Relaxed crystal structures

Na3OCl (Pm-3m), relaxed in r2SCAN:
{"group": "Pm-3m", "cell": {"a": 4.466}, "sites": [["Na", "3c", 0, 0.5, 0.5], ["Cl", "1a", 0, 0, 0], ["O", "1b", 0.5, 0.5, 0.5]]}

Na5AlO4 (Pmmn), relaxed in r2SCAN:
{"group": "Pmmn", "origin": 2, "cell": {"a": 7.218, "b": 7.01, "c": 5.36}, "sites": [["Al", "2a", 0.25, 0.25, 0.2827], ["Na", "2b", 0.25, 0.75, 0.322], ["Na", "8g", 0.5582, 0.5127, 0.2405], ["O", "4e", 0.25, 0.0349, 0.1017], ["O", "4f", 0.0409, 0.25, 0.4663]]}

Na8SnO6 (R-3), relaxed in r2SCAN:
{"group": "R-3", "cell": {"a": 6.253, "c": 16.745}, "sites": [["Sn", "3a", 0, 0, 0], ["Na", "6c", 0, 0, 0.3409], ["Na", "18f", 0.2818, 0.971, 0.2178], ["O", "18f", 0.2781, -0.0142, 0.0726]]}

Na4LiInO4 (Pmmn), relaxed in r2SCAN:
{"group": "Pmmn", "origin": 2, "cell": {"a": 7.365, "b": 7.094, "c": 5.405}, "sites": [["In", "2a", 0.25, 0.25, 0.2941], ["Li", "2b", 0.25, 0.75, 0.2912], ["Na", "8g", 0.5584, 0.5081, 0.2417], ["O", "4e", 0.25, 0.9982, 0.0974], ["O", "4f", 0.0069, 0.25, 0.4929]]}

Na3OI (Pm-3m), relaxed in r2SCAN:
{"group": "Pm-3m", "cell": {"a": 4.667}, "sites": [["Na", "3c", 0, 0.5, 0.5], ["I", "1a", 0, 0, 0], ["O", "1b", 0.5, 0.5, 0.5]]}

Na2MgO2 (Ibam), relaxed in r2SCAN:
{"group": "Ibam", "cell": {"a": 5.581, "b": 8.878, "c": 5.36}, "sites": [["Mg", "4a", 0, 0, 0.25], ["Na", "8j", 0.1062, 0.3472, 0], ["O", "8j", 0.2059, 0.0995, 0]]}

Na3OF (Pnma), relaxed in r2SCAN:
{"group": "Pnma", "cell": {"a": 5.963, "b": 8.392, "c": 5.792}, "sites": [["F", "4c", 0.0481, 0.25, 0.9876], ["O", "4b", 0, 0, 0.5], ["Na", "4c", 0.4145, 0.25, 0.1361], ["Na", "8d", 0.3126, 0.0723, 0.6843]]}

Na5SiO3N (P21/m), relaxed in r2SCAN:
{"group": "P2_1/m", "cell": {"a": 5.497, "b": 7.194, "c": 6.582, "beta": 76.86}, "sites": [["Si", "2e", 0.2689, 0.25, 0.2834], ["Na", "2e", 0.3559, 0.25, 0.7695], ["Na", "4f", 0.2099, 0.563, 0.5793], ["Na", "4f", 0.2235, 0.5652, 1.0317], ["N", "2e", 0.0774, 0.25, 0.1131], ["O", "2e", 0.101, 0.25, 0.5337], ["O", "4f", 0.4498, 0.0584, 0.2637]]}

Na5AlO4 (P21/m), relaxed in r2SCAN:
{"group": "P2_1/m", "cell": {"a": 5.492, "b": 7.287, "c": 6.429, "beta": 73.72}, "sites": [["Al", "2e", 0.2793, 0.25, 0.3011], ["Na", "2e", 0.3559, 0.25, 0.7825], ["Na", "4f", 0.215, 0.5658, 0.5785], ["Na", "4f", 0.2118, 0.5698, 1.0592], ["O", "2e", 0.0709, 0.25, 0.1258], ["O", "2e", 0.07, 0.25, 0.5751], ["O", "4f", 0.4644, 0.047, 0.256]]}
